Relaxed point defects in Ca2Ge7O16 (P-4b2)

Each is one defect in a periodic cell, named by the atoms that it adds and removes. Nearby atoms may have rearranged, and its site needn't be the most stable one. Unless it was free, the lattice is the bulk crystal's, which may come from another functional.

Cr in place of one Ca atom (Ca7CrGe28O64, charge +4), loosely relaxed in r2SCAN:
100
Lattice="0 0 9.3027 11.3725 0 0 0 11.3725 0" pbc="T T T"
Ca 3.836 1.835 0.013
Ca 7.473 9.334 0.047
Ge 1.556 3.949 0.235
O 2.826 8.111 0.7
O 9.037 5.953 0.941
O 8.142 0.15 1.026
O 9.48 8.612 1.046
O 3.12 11.016 1.025
O 5.653 1.014 1.08
O 1.899 2.438 1.145
O 7.602 2.908 1.051
O 11.357 4.381 1.136
O 0.257 7.105 1.052
O 2.343 5.275 1.202
O 5.295 9.611 1.379
O 6.722 7.297 1.547
O 0.755 9.732 1.494
O 10.55 1.513 1.55
O 4.969 4.117 1.562
Ge 6.509 3.55 2.286
Ge 0.174 5.695 2.3
Ge 10.587 9.252 2.289
Ge 9.164 0.688 2.362
Ge 0.673 1.957 2.365
Ge 3.663 5.027 2.358
Ge 8.094 6.391 2.389
Ge 5.308 7.936 2.367
Ge 2.101 10.547 2.398
Ge 5.654 11.207 2.373
O 4.101 6.711 2.785
O 7.428 4.878 3.066
O 9.773 10.571 3.132
O 1.519 0.636 3.208
O 10.073 5.778 3.328
O 5.985 2.427 3.545
O 0.357 3.226 3.539
O 2.793 9.329 3.471
O 4.33 11.312 3.512
O 7.037 11.289 3.464
O 8.679 1.903 3.557
O 1.353 5.755 3.608
O 8.428 7.664 3.584
O 11.125 8.155 3.564
O 3.169 3.994 3.732
O 5.521 8.849 3.825
Ge 7.196 1.484 4.63
Ca 3.854 1.922 4.603
Ca 9.46 3.828 4.573
Ge 1.526 4.179 4.623
Ge 9.907 7.226 4.661
Ca 1.825 7.702 4.66
Ge 4.167 9.831 4.705
Ca 7.571 9.484 4.793
O 3.158 11.089 5.643
O 8.151 0.284 5.703
O 1.987 2.717 5.69
O 7.605 2.993 5.692
O 11.361 4.386 5.719
O 8.946 5.965 5.652
O 9.458 8.703 5.735
O 5.68 1.296 5.794
O 3.683 8.334 5.774
O 0.023 7.131 5.883
O 0.765 9.853 6.028
O 5.606 9.963 5.956
O 2.203 5.396 6.112
O 10.545 1.777 6.191
O 4.858 3.982 6.225
O 6.525 7.391 6.22
Ge 10.656 9.339 6.84
Ge 0.737 2.262 6.861
Ge 6.44 3.48 6.933
Ge 0.342 5.694 6.866
Ge 7.825 6.403 6.938
Ge 4.937 7.813 6.909
Ge 2.024 10.746 6.931
Ge 5.637 0.012 6.998
Ge 9.257 0.798 6.976
Ge 3.631 4.895 7.132
O 1.497 0.875 7.716
O 7.342 4.862 7.702
O 9.879 10.679 7.705
O 4.359 6.352 7.752
O 0.447 3.514 8.129
O 8.469 7.581 8.132
O 4.177 11.302 8.057
O 8.662 1.891 8.232
O 5.965 2.381 8.25
O 10.483 5.779 8.156
O 1.651 6.683 8.22
O 2.332 9.469 8.226
O 6.922 11.242 8.189
O 11.189 8.438 8.348
O 3.028 3.818 8.402
O 5.153 8.779 8.399
Ca 9.446 3.854 9.181
Ge 9.901 7.195 9.208
Cr 1.419 7.94 9.22
Ge 3.932 9.859 9.188
Ge 7.197 1.394 9.3

Cr in place of one Ca atom (Ca7CrGe28O64, charge +2, atomic moments summing to 1.8 μB), loosely relaxed in r2SCAN:
100
Lattice="0 0 9.3027 11.3725 0 0 0 11.3725 0" pbc="T T T"
Ge 7.168 1.482 0.002
Ca 9.522 3.816 0.036
Ge 1.489 4.175 0.047
Ca 7.482 9.474 0.03
Cr 2.285 7.09 0.112
O 9.533 8.711 0.92
O 8.155 0.264 1.039
O 2.666 5.437 0.958
O 9.076 6.112 1.033
O 3.629 8.125 0.964
O 3.174 11.029 1.032
O 5.64 1.216 1.125
O 7.597 2.981 1.068
O 0.06 4.682 1.129
O 0.836 7.257 1.092
O 1.91 2.753 1.165
O 5.506 9.839 1.26
O 6.5 7.297 1.47
O 10.591 1.618 1.627
O 4.908 4.136 1.593
O 0.693 10.097 1.582
Ge 4.983 7.87 2.237
Ge 10.622 9.324 2.188
Ge 6.442 3.564 2.285
Ge 0.139 6.004 2.345
Ge 7.862 6.465 2.304
Ge 5.634 11.304 2.325
Ge 9.192 0.753 2.388
Ge 0.75 2.133 2.377
Ge 2.153 10.668 2.431
Ge 3.585 4.982 2.474
O 7.369 4.922 3.017
O 4.164 6.525 3.119
O 9.676 10.539 3.092
O 1.706 0.853 3.185
O 11.106 7.976 3.276
O 1.51 5.682 3.425
O 6.987 0.016 3.461
O 10.142 5.697 3.456
O 8.375 7.653 3.508
O 2.701 9.375 3.514
O 4.298 11.319 3.478
O 8.679 1.949 3.591
O 5.958 2.497 3.605
O 3.055 3.767 3.646
O 5.404 8.86 3.641
O 0.308 3.248 3.661
Ca 3.75 1.828 4.637
Ge 9.852 7.191 4.577
Ca 1.959 7.554 4.626
Ca 7.581 9.537 4.62
Ge 7.167 1.534 4.653
Ca 9.545 3.809 4.677
Ge 1.532 4.198 4.699
Ge 4.169 9.824 4.671
O 8.864 6.009 5.637
O 9.503 8.75 5.56
O 8.135 0.312 5.696
O 7.606 3.027 5.725
O 0.023 7.082 5.688
O 3.177 11.028 5.693
O 5.65 1.337 5.827
O 1.95 2.7 5.784
O 2.483 5.439 5.757
O 3.703 8.356 5.765
O 5.674 9.995 5.84
O 0.062 4.449 5.884
O 10.589 1.655 6.228
O 6.288 7.118 6.174
O 0.798 9.814 6.152
O 4.933 4.186 6.272
Ge 10.63 9.282 6.83
Ge 7.719 6.374 6.925
Ge 9.228 0.775 7.007
Ge 0.762 2.138 6.979
Ge 6.435 3.516 6.964
Ge 0.067 5.861 6.965
Ge 4.863 7.802 6.97
Ge 5.633 11.356 6.972
Ge 3.543 4.937 7.076
Ge 2.145 10.574 7.068
O 9.771 10.592 7.693
O 1.589 0.755 7.784
O 7.324 4.867 7.773
O 3.929 6.517 7.892
O 10.075 5.712 8.089
O 8.21 7.642 8.093
O 11.026 8.086 8.087
O 4.225 11.272 8.083
O 8.666 1.93 8.236
O 1.403 5.853 8.218
O 6.933 11.338 8.168
O 5.929 2.447 8.274
O 0.293 3.234 8.309
O 2.954 3.746 8.253
O 5.339 8.85 8.3
O 2.558 9.264 8.277
Ge 9.711 7.274 9.05
Ca 3.738 1.826 9.301
Ge 4.052 9.798 9.268

Cr in place of one Ca atom (Ca7CrGe28O64, charge -2, atomic moments summing to 3.5 μB), relaxed in r2SCAN:
100
Lattice="0 0 9.3027 11.3725 0 0 0 11.3725 0" pbc="T T T"
Ca 9.522 3.808 -0.001
Ge 1.561 4.238 0.007
Cr 1.567 8.003 0.034
Ca 7.511 9.434 0.035
O 8.168 0.253 1.041
O 8.924 5.977 1.036
O 3.574 8.306 1.034
O 3.172 11.081 1.02
O 1.957 2.682 1.062
O 7.649 2.981 1.069
O 2.488 5.39 1.107
O 0.092 7.075 1.14
O 9.427 8.69 1.086
O 5.691 1.296 1.156
O 0.031 4.378 1.172
O 5.6 9.966 1.188
O 10.587 1.629 1.517
O 4.922 4.052 1.532
O 6.451 7.293 1.488
O 0.746 9.846 1.528
Ge 4.876 7.815 2.217
Ge 0.754 2.168 2.263
Ge 6.455 3.526 2.277
Ge 0.097 5.732 2.314
Ge 7.799 6.44 2.337
Ge 10.613 9.257 2.293
Ge 5.663 11.336 2.324
Ge 9.249 0.755 2.356
Ge 3.589 4.918 2.387
Ge 2.127 10.649 2.384
O 1.576 0.807 3.118
O 7.301 4.892 3.093
O 4.181 6.423 3.131
O 9.796 10.618 3.138
O 1.39 5.706 3.521
O 10.099 5.708 3.452
O 8.364 7.623 3.547
O 7.003 11.341 3.486
O 4.299 11.354 3.457
O 8.696 1.941 3.565
O 5.98 2.451 3.604
O 0.308 3.227 3.612
O 3.039 3.728 3.597
O 11.101 8.17 3.605
O 5.351 8.867 3.59
O 2.641 9.415 3.565
Ge 7.209 1.485 4.649
Ca 9.514 3.823 4.632
Ge 9.863 7.186 4.631
Ge 4.144 9.832 4.641
Ca 3.823 1.875 4.665
Ge 1.542 4.18 4.661
Ca 1.853 7.591 4.694
Ca 7.524 9.441 4.662
O 8.173 0.259 5.691
O 1.966 2.677 5.741
O 7.65 2.987 5.721
O 2.49 5.409 5.729
O 8.896 5.949 5.658
O 9.413 8.689 5.706
O 3.188 11.078 5.677
O 5.7 1.306 5.829
O 0.034 4.377 5.823
O 3.719 8.344 5.751
O 5.651 9.998 5.823
O 11.352 7.068 5.868
O 6.531 7.342 6.148
O 0.789 9.788 6.14
O 10.594 1.634 6.169
O 4.9 4.013 6.154
Ge 0.75 2.165 6.933
Ge 6.442 3.524 6.915
Ge 4.972 7.807 6.901
Ge 10.638 9.222 6.889
Ge 9.264 0.744 7.002
Ge 3.601 4.925 7.021
Ge 0.088 5.703 7.008
Ge 7.842 6.429 6.999
Ge 2.123 10.631 7.019
Ge 5.657 11.335 6.986
O 7.277 4.899 7.738
O 4.328 6.365 7.734
O 9.836 10.601 7.743
O 1.561 0.783 7.767
O 10.068 5.709 8.119
O 4.26 11.31 8.093
O 8.702 1.926 8.217
O 3.042 3.749 8.232
O 1.404 5.777 8.189
O 8.391 7.638 8.202
O 2.581 9.375 8.233
O 6.986 11.331 8.156
O 5.977 2.454 8.253
O 0.318 3.267 8.252
O 11.131 8.224 8.295
O 5.361 8.875 8.264
Ge 7.207 1.484 9.294
Ca 3.805 1.863 9.295
Ge 9.876 7.202 9.296
Ge 4.101 9.801 9.3

Cr in place of one Ca atom (Ca7CrGe28O64, charge +1, atomic moments summing to 2.7 μB), relaxed in r2SCAN:
100
Lattice="0 0 9.3027 11.3725 0 0 0 11.3725 0" pbc="T T T"
Ge 1.469 4.13 0.005
Ca 7.561 9.49 0.009
O 2.565 5.44 0.937
O 8.134 0.3 1.041
O 0.38 7.113 0.987
O 3.635 8.183 1.01
O 9.55 8.754 1.014
O 3.191 11.015 1.023
O 5.621 1.25 1.119
O 1.924 2.698 1.113
O 7.569 3.014 1.066
O 0.023 4.45 1.146
O 9.104 6.098 1.074
O 5.576 9.874 1.229
O 6.493 7.263 1.494
O 10.586 1.579 1.612
O 4.895 4.192 1.578
O 0.709 10.086 1.613
Ge 4.962 7.84 2.232
Ge 0.745 2.125 2.332
Ge 6.417 3.606 2.287
Ge 0.073 5.849 2.255
Ge 7.888 6.48 2.322
Ge 10.637 9.357 2.283
Ge 5.643 11.314 2.3
Ge 9.172 0.776 2.397
Ge 3.516 4.986 2.429
Ge 2.18 10.662 2.434
O 7.381 4.93 3.039
O 4.105 6.512 3.112
O 9.658 10.592 3.141
O 1.722 0.862 3.16
O 1.462 5.65 3.366
O 6.976 0.047 3.461
O 10.148 5.743 3.464
O 8.385 7.666 3.539
O 11.124 8.135 3.468
O 2.698 9.377 3.544
O 4.305 11.296 3.458
O 8.65 1.984 3.587
O 5.931 2.527 3.6
O 0.282 3.214 3.637
O 3.024 3.739 3.593
O 5.413 8.841 3.621
Ca 3.727 1.801 4.595
Ca 9.487 3.863 4.631
Ge 9.893 7.247 4.602
Ca 1.952 7.519 4.577
Ca 7.604 9.561 4.604
Ge 7.137 1.562 4.654
Ge 1.51 4.166 4.658
Ge 4.187 9.793 4.663
O 9.476 8.76 5.64
O 8.111 0.339 5.696
O 1.938 2.672 5.75
O 7.578 3.058 5.725
O 2.48 5.401 5.701
O 8.921 6.037 5.675
O 0.051 7.078 5.726
O 3.746 8.301 5.745
O 3.203 10.998 5.693
O 5.619 1.324 5.807
O 0.029 4.41 5.83
O 5.694 9.979 5.829
O 10.587 1.595 6.214
O 0.768 9.897 6.16
O 4.958 4.273 6.298
O 6.395 7.119 6.29
Ge 0.758 2.091 6.946
Ge 0.036 5.797 6.931
Ge 10.628 9.316 6.873
Ge 9.2 0.781 7.016
Ge 6.452 3.595 6.988
Ge 7.872 6.43 7.049
Ge 4.908 7.782 6.976
Ge 5.633 11.345 6.957
Ge 3.503 4.943 7.067
Ge 2.167 10.554 7.07
O 9.726 10.608 7.731
O 1.636 0.754 7.776
O 7.414 4.878 7.816
O 3.889 6.531 7.885
O 10.103 5.747 8.117
O 1.383 5.754 8.145
O 11.136 8.188 8.124
O 4.234 11.234 8.075
O 8.648 1.956 8.229
O 2.962 3.718 8.23
O 8.405 7.661 8.213
O 6.932 11.366 8.158
O 5.923 2.484 8.257
O 0.276 3.194 8.256
O 5.369 8.834 8.304
O 2.582 9.232 8.263
Ge 9.985 7.301 9.226
Ge 7.146 1.512 9.301
Ca 3.726 1.788 9.254
Ca 9.465 3.856 9.286
Cr 2.245 7.105 9.268
Ge 4.081 9.757 9.291

Cr in place of one Ca atom (Ca7CrGe28O64, charge +3, atomic moments summing to 0.9 μB), loosely relaxed in r2SCAN:
100
Lattice="0 0 9.3027 11.3725 0 0 0 11.3725 0" pbc="T T T"
Ge 7.163 1.491 0.021
Ca 3.737 1.87 0.021
Cr 2.447 7.167 0.024
Ca 7.504 9.48 0.034
Ca 9.562 3.747 0.099
O 1.127 7.582 0.777
O 9.562 8.665 0.823
O 2.727 5.564 0.897
O 0.08 4.929 1.048
O 3.743 8.132 0.96
O 3.184 11.035 1.022
O 8.168 0.276 1.055
O 5.64 1.238 1.144
O 7.577 3.001 1.079
O 9.079 6.07 1.101
O 1.912 2.912 1.196
O 5.553 9.881 1.268
O 6.507 7.292 1.499
O 0.7 10.072 1.539
O 10.599 1.672 1.62
O 4.846 4.109 1.609
Ge 10.623 9.274 2.1
Ge 6.397 3.549 2.292
Ge 7.829 6.422 2.342
Ge 5 7.838 2.284
Ge 5.648 11.328 2.348
Ge 9.233 0.74 2.387
Ge 0.765 2.188 2.371
Ge 2.142 10.683 2.401
Ge 3.54 4.988 2.485
Ge 11.353 5.935 2.493
O 9.718 10.489 3.036
O 1.699 0.878 3.135
O 7.264 4.92 3.063
O 11.097 7.793 3.059
O 4.129 6.521 3.152
O 1.502 5.675 3.349
O 8.373 7.629 3.522
O 2.664 9.403 3.506
O 4.294 11.338 3.484
O 6.995 11.36 3.489
O 8.721 1.903 3.62
O 5.966 2.455 3.608
O 10.026 5.577 3.58
O 0.299 3.293 3.663
O 3.027 3.765 3.659
O 5.377 8.87 3.657
Ge 9.781 7.132 4.631
Ca 1.999 7.519 4.573
Ge 7.187 1.502 4.656
Ca 3.765 1.85 4.666
Ge 1.533 4.188 4.748
Ca 7.547 9.503 4.65
Ge 4.13 9.858 4.661
Ca 9.588 3.697 4.844
O 9.526 8.754 5.521
O 0.02 7.056 5.584
O 8.144 0.28 5.721
O 7.601 2.99 5.743
O 2.525 5.457 5.699
O 8.833 5.987 5.715
O 3.15 11.055 5.697
O 5.662 1.322 5.834
O 1.932 2.683 5.811
O 3.657 8.4 5.759
O 0.097 4.488 5.942
O 5.636 9.976 5.872
O 6.272 7.171 6.104
O 4.903 4.135 6.23
O 0.817 9.791 6.223
O 10.59 1.647 6.289
Ge 10.625 9.269 6.827
Ge 6.394 3.471 6.949
Ge 7.611 6.346 6.925
Ge 4.88 7.903 6.923
Ge 9.219 0.747 7.044
Ge 0.771 2.122 7.035
Ge 3.566 4.976 7.038
Ge 0.028 5.952 6.987
Ge 5.641 11.358 6.99
Ge 2.181 10.568 7.105
O 9.761 10.548 7.72
O 1.599 0.739 7.838
O 7.202 4.858 7.774
O 3.967 6.568 7.833
O 10.944 7.923 7.972
O 10.047 5.621 8.104
O 8.125 7.579 8.12
O 4.215 11.278 8.084
O 2.984 3.808 8.249
O 1.445 5.903 8.156
O 6.939 11.342 8.186
O 8.668 1.921 8.259
O 5.908 2.421 8.279
O 5.39 8.872 8.301
O 2.644 9.218 8.292
O 0.32 3.239 8.361
Ge 9.622 7.169 9.026
Ge 1.513 4.279 9.297
Ge 4.127 9.821 9.293

Cr in place of one Ca atom (Ca15CrGe56O128, atomic moments summing to 3.5 μB), relaxed in r2SCAN:
200
Lattice="0 11.3725 -9.3027 11.3725 0 -9.3027 -11.3725 0 -9.3027" pbc="T T T"
Ge 2.145 10.63 -25.529
O -1.579 10.591 -24.807
O -0.297 8.169 -24.291
Ca 1.875 7.574 -23.242
O 3.748 8.346 -22.173
O -1.958 8.702 -22.182
O 3.205 11.062 -22.209
O 0.036 4.391 -22.076
O -5.697 10.026 -22.09
O 5.679 10.022 -22.081
O -0.017 7.076 -22.049
O 0.782 9.796 -21.738
Ge -0.737 9.232 -21.009
Ge 0.082 5.721 -20.902
Ge -3.529 6.441 -20.871
Ge 2.129 10.62 -20.883
Ge -5.676 11.369 -20.934
Ge 5.667 11.357 -20.92
O 4.267 6.4 -20.174
O -1.577 10.583 -20.166
O -1.295 5.733 -19.775
O 4.295 11.313 -19.789
O -7.018 11.368 -19.777
O 0.316 3.265 -19.653
O 1.401 5.783 -19.732
O -2.972 7.65 -19.685
O 2.594 9.381 -19.659
O -0.241 8.236 -19.61
O -5.964 8.899 -19.641
O 5.368 8.881 -19.643
Ca -1.857 3.824 -18.612
Ge 1.551 4.237 -18.604
Ge -1.485 7.212 -18.602
Cr 1.578 7.985 -18.578
Ca -3.793 9.5 -18.598
Ca 7.536 9.478 -18.596
Ge 4.13 9.812 -18.6
Ge -7.194 9.862 -18.601
O -2.437 5.996 -17.565
O 3.615 8.318 -17.563
O -8.158 11.085 -17.559
O 3.181 11.068 -17.577
O 1.946 2.687 -17.543
O -3.735 3.014 -17.533
O 2.475 5.396 -17.511
O 0.1 7.071 -17.473
O -7.616 8.356 -17.531
O -1.917 8.7 -17.516
O 9.423 8.71 -17.53
O 0.022 4.379 -17.44
O -5.684 10.034 -17.427
O 5.626 9.99 -17.424
O -0.774 1.599 -17.067
O -4.878 7.279 -17.064
O 6.42 7.283 -17.064
O -10.583 9.782 -17.053
O 0.757 9.844 -17.053
O 4.907 4.089 -17.046
Ge 4.866 7.823 -16.356
Ge 0.759 2.152 -16.341
Ge -4.925 3.552 -16.33
Ge 0.085 5.722 -16.297
Ge -6.412 7.828 -16.336
Ge 10.63 9.23 -16.332
Ge -0.752 9.269 -16.301
Ge 5.672 11.352 -16.283
Ge -2.125 0.744 -16.242
Ge -7.813 4.947 -16.23
Ge 3.551 4.931 -16.21
Ge -3.516 6.444 -16.235
Ge 7.787 6.444 -16.241
Ge 2.139 10.648 -16.213
O 1.593 0.788 -15.506
O -4.064 4.909 -15.514
O 7.268 4.91 -15.502
O -7.251 6.472 -15.503
O 4.104 6.46 -15.477
O -1.606 10.61 -15.476
O -1.285 5.731 -15.159
O 1.375 5.68 -15.094
O -7.023 11.356 -15.118
O 4.326 11.367 -15.132
O 7.02 11.371 -15.135
O -2.662 1.937 -15.04
O -5.382 2.483 -15
O 5.98 2.479 -14.98
O 0.308 3.208 -14.995
O 3.032 3.73 -15.002
O -2.989 7.641 -15.035
O 8.345 7.627 -15.036
O -0.263 8.187 -14.998
O -5.965 8.887 -14.993
O 5.353 8.886 -15.016
O -8.697 9.425 -15.028
O 2.651 9.437 -15.022
Ge -4.158 1.511 -13.964
Ca -1.864 3.827 -13.994
Ge -1.486 7.209 -13.963
Ge 9.849 7.2 -13.954
Ca 7.552 9.486 -13.966
Ge -7.196 9.842 -13.953
Ge 4.16 9.857 -13.953
Ge 7.204 1.521 -13.937
Ca -7.552 1.891 -13.946
Ca 3.812 1.868 -13.943
Ca 9.511 3.818 -13.922
Ge -9.839 4.187 -13.944
Ge 1.53 4.16 -13.939
Ca 1.898 7.564 -13.943
Ca -3.8 9.494 -13.94
O -3.198 0.282 -12.924
O -9.418 2.684 -12.875
O 1.948 2.658 -12.862
O -3.722 3.009 -12.892
O 7.632 3.02 -12.862
O -8.876 5.417 -12.903
O 2.488 5.389 -12.894
O -2.452 5.978 -12.933
O 8.888 5.98 -12.913
O 3.746 8.361 -12.865
O -1.922 8.707 -12.885
O 3.208 11.089 -12.91
O -5.662 1.334 -12.79
O 5.693 1.335 -12.764
O 0.013 4.338 -12.776
O 0.009 7.034 -12.776
O -0.779 1.582 -12.408
O -6.469 4.052 -12.433
O 4.916 4.107 -12.389
O -4.851 7.324 -12.435
O 6.483 7.283 -12.39
O 0.791 9.798 -12.396
Ge 0.74 2.138 -11.669
Ge -10.611 2.17 -11.663
Ge -4.929 3.54 -11.698
Ge 6.44 3.554 -11.658
Ge -6.402 7.81 -11.692
Ge 4.949 7.831 -11.669
Ge -0.736 9.238 -11.673
Ge -2.139 0.742 -11.583
Ge 9.248 0.754 -11.575
Ge -7.791 4.945 -11.584
Ge 3.555 4.944 -11.561
Ge 0.007 5.687 -11.626
Ge -3.524 6.438 -11.6
Ge 2.146 10.645 -11.567
O -4.078 4.903 -10.883
O -9.776 0.803 -10.839
O 1.578 0.768 -10.841
O 7.295 4.912 -10.834
O 4.11 6.474 -10.837
O -1.581 10.596 -10.848
O -4.333 0.007 -10.477
O 7.007 0.001 -10.463
O -1.341 5.702 -10.475
O 1.345 5.678 -10.465
O -2.66 1.941 -10.378
O 8.704 1.943 -10.371
O 3.024 3.741 -10.365
O -8.341 3.763 -10.38
O -3.013 7.636 -10.388
O 2.676 9.439 -10.371
O -5.38 2.485 -10.35
O 5.977 2.479 -10.333
O 0.295 3.203 -10.331
O -0.289 8.172 -10.336
Ge -4.163 1.52 -9.304
Ge 7.206 1.512 -9.299
Ca -7.56 1.894 -9.305
Ca 3.8 1.857 -9.307
Ca -1.88 3.816 -9.303
Ge 1.522 4.171 -9.294
Ge -1.522 7.209 -9.301
Ca 1.878 7.571 -9.295
O -3.197 0.296 -8.259
O 8.169 0.282 -8.264
O 2.487 5.4 -8.256
O -2.501 5.992 -8.263
O 1.948 2.672 -8.218
O -3.736 3.014 -8.22
O -5.67 1.345 -8.129
O 5.692 1.319 -8.136
O 0.013 4.348 -8.12
O -0.015 7.032 -8.124
O 4.919 4.105 -7.754
O -0.783 1.601 -7.739
Ge -5.68 0.005 -6.97
Ge 0.745 2.158 -7.014
Ge -4.938 3.542 -7.018
Ge 0.005 5.693 -6.966
Ge -2.148 0.767 -6.916
O 1.592 0.803 -6.183
O -4.337 0.016 -5.815
O -1.337 5.695 -5.814
O 1.352 5.693 -5.815
O -2.671 1.961 -5.711
O 0.299 3.223 -5.676
O 3.025 3.755 -5.723
O -3.195 0.298 -3.602
O -0.772 1.618 -3.086

Cr in place of one Ca atom (Ca7CrGe28O64, charge +4), loosely relaxed in HSE06:
100
Lattice="0 0 9.3027 11.3725 0 0 0 11.3725 0" pbc="T T T"
Ge 7.208 1.403 0.002
Ca 3.884 1.882 0.049
Ca 7.514 9.357 0.038
Ge 1.543 3.917 0.231
O 2.754 8.066 0.785
O 9.068 5.961 0.93
O 8.157 0.17 1.026
O 0.256 7.1 1.04
O 5.67 1.003 1.091
O 1.903 2.418 1.143
O 7.605 2.911 1.052
O 11.364 4.373 1.137
O 9.478 8.601 1.06
O 3.155 11.007 1.052
O 2.361 5.233 1.176
O 5.323 9.617 1.388
O 6.745 7.316 1.549
O 0.739 9.764 1.522
O 10.556 1.498 1.566
O 4.97 4.11 1.579
Ge 6.516 3.557 2.282
Ge 3.66 5.03 2.35
Ge 0.151 5.697 2.287
Ge 10.575 9.264 2.292
Ge 9.164 0.694 2.369
Ge 0.685 1.929 2.357
Ge 8.113 6.405 2.367
Ge 5.329 7.952 2.36
Ge 2.11 10.534 2.401
Ge 5.648 11.206 2.386
O 4.125 6.714 2.728
O 7.443 4.89 3.029
O 9.745 10.57 3.129
O 1.532 0.622 3.2
O 10.068 5.783 3.32
O 5.997 2.447 3.547
O 0.369 3.197 3.52
O 2.791 9.337 3.492
O 4.335 11.312 3.532
O 7.026 11.302 3.472
O 8.673 1.908 3.553
O 1.347 5.734 3.579
O 8.426 7.658 3.585
O 11.108 8.164 3.556
O 3.172 4.011 3.74
O 5.522 8.85 3.827
Ca 9.423 3.848 4.539
Ge 7.196 1.496 4.625
Ca 3.862 1.932 4.615
Ge 1.512 4.15 4.597
Ca 1.823 7.69 4.636
Ge 9.899 7.24 4.65
Ge 4.169 9.825 4.716
Ca 7.571 9.496 4.79
O 8.142 0.305 5.707
O 1.975 2.712 5.685
O 7.597 3.002 5.692
O 11.332 4.334 5.681
O 8.945 5.984 5.659
O 9.456 8.701 5.747
O 3.161 11.055 5.677
O 5.685 1.308 5.789
O 0.02 7.096 5.828
O 3.693 8.316 5.763
O 5.606 9.972 5.965
O 2.143 5.369 6.147
O 0.734 9.836 6.064
O 10.555 1.738 6.188
O 4.847 3.984 6.245
O 6.508 7.397 6.255
Ge 0.285 5.657 6.788
Ge 0.737 2.234 6.859
Ge 6.439 3.487 6.933
Ge 7.816 6.412 6.935
Ge 4.916 7.805 6.926
Ge 10.622 9.348 6.875
Ge 2.002 10.717 6.932
Ge 5.668 0.029 6.985
Ge 9.247 0.812 6.977
Ge 3.602 4.878 7.134
O 1.489 0.848 7.695
O 7.333 4.872 7.681
O 4.326 6.339 7.734
O 9.834 10.686 7.708
O 4.234 -0.001 8.071
O 0.433 3.448 8.145
O 8.476 7.564 8.137
O 8.66 1.908 8.227
O 10.545 5.77 8.156
O 1.705 6.776 8.234
O 6.936 11.257 8.185
O 5.983 2.391 8.25
O 2.372 9.5 8.258
O 3.007 3.794 8.388
O 11.151 8.437 8.351
O 5.121 8.781 8.41
Ca 9.463 3.849 9.186
Ge 9.918 7.204 9.194
Cr 1.433 7.941 9.246
Ge 3.972 9.946 9.152

Cr in place of one Ca atom (Ca7CrGe28O64, charge +3, atomic moments summing to 0.9 μB), loosely relaxed in HSE06:
100
Lattice="0 0 9.3027 11.3725 0 0 0 11.3725 0" pbc="T T T"
Ge 7.172 1.492 0.021
Ca 3.753 1.877 0.034
Ge 1.503 4.288 0.018
Cr 2.507 7.148 0.008
Ca 7.508 9.499 0.016
Ca 9.548 3.764 0.096
O 1.236 7.705 0.663
O 9.539 8.641 0.833
O 2.709 5.567 0.938
O 3.799 8.115 0.929
O 8.178 0.283 1.049
O 3.181 11.014 1.028
O 7.586 2.995 1.081
O 0.074 4.982 1.064
O 9.014 6.051 1.068
O 5.655 1.245 1.153
O 1.888 2.914 1.199
O 5.566 9.911 1.238
O 6.509 7.301 1.514
O 10.602 1.662 1.643
O 4.859 4.09 1.61
O 0.69 10.05 1.561
Ge 10.612 9.251 2.091
Ge 6.413 3.54 2.289
Ge 7.823 6.42 2.339
Ge 5.005 7.832 2.282
Ge 5.646 11.327 2.344
Ge 9.233 0.729 2.386
Ge 0.765 2.175 2.378
Ge 2.133 10.668 2.398
Ge 3.579 4.975 2.486
Ge 11.343 5.895 2.556
O 7.244 4.927 3.047
O 11.1 7.742 2.994
O 9.711 10.473 3.015
O 1.7 0.866 3.117
O 4.143 6.511 3.14
O 1.469 5.672 3.431
O 8.374 7.62 3.523
O 2.65 9.414 3.527
O 4.299 11.346 3.482
O 6.992 11.371 3.48
O 8.727 1.89 3.618
O 5.983 2.468 3.612
O 9.981 5.566 3.595
O 5.367 8.895 3.623
O 0.312 3.292 3.659
O 3.035 3.772 3.655
Ca 1.975 7.537 4.611
Ca 7.552 9.522 4.628
Ge 7.192 1.507 4.654
Ca 3.777 1.854 4.671
Ge 1.544 4.192 4.749
Ge 9.734 7.105 4.665
Ge 4.13 9.866 4.654
Ca 9.601 3.666 4.856
O 9.529 8.752 5.503
O 11.357 7.045 5.606
O 8.158 0.297 5.711
O 7.603 2.991 5.745
O 2.526 5.442 5.726
O 8.795 5.978 5.736
O 3.678 8.393 5.734
O 3.165 11.053 5.712
O 5.675 1.327 5.833
O 1.933 2.689 5.813
O 5.643 10 5.842
O 0.101 4.481 5.938
O 6.243 7.145 6.118
O 0.816 9.771 6.243
O 10.591 1.66 6.314
O 4.897 4.115 6.26
Ge 10.616 9.255 6.823
Ge 7.58 6.338 6.941
Ge 4.87 7.905 6.92
Ge 9.214 0.75 7.046
Ge 0.772 2.138 7.041
Ge 6.398 3.459 6.951
Ge 0.032 5.923 6.996
Ge 5.648 11.36 6.981
Ge 3.565 4.958 7.054
Ge 2.173 10.576 7.096
O 9.753 10.546 7.69
O 1.597 0.746 7.822
O 7.185 4.851 7.777
O 3.96 6.566 7.827
O 10.899 7.936 7.989
O 10.039 5.624 8.096
O 8.104 7.575 8.115
O 4.252 11.313 8.099
O 1.434 5.895 8.173
O 6.958 11.355 8.164
O 8.673 1.923 8.259
O 5.925 2.422 8.286
O 2.979 3.821 8.281
O 5.397 8.9 8.263
O 2.691 9.249 8.255
O 0.321 3.26 8.362
Ge 9.591 7.156 9.022
Ge 4.144 9.844 9.276
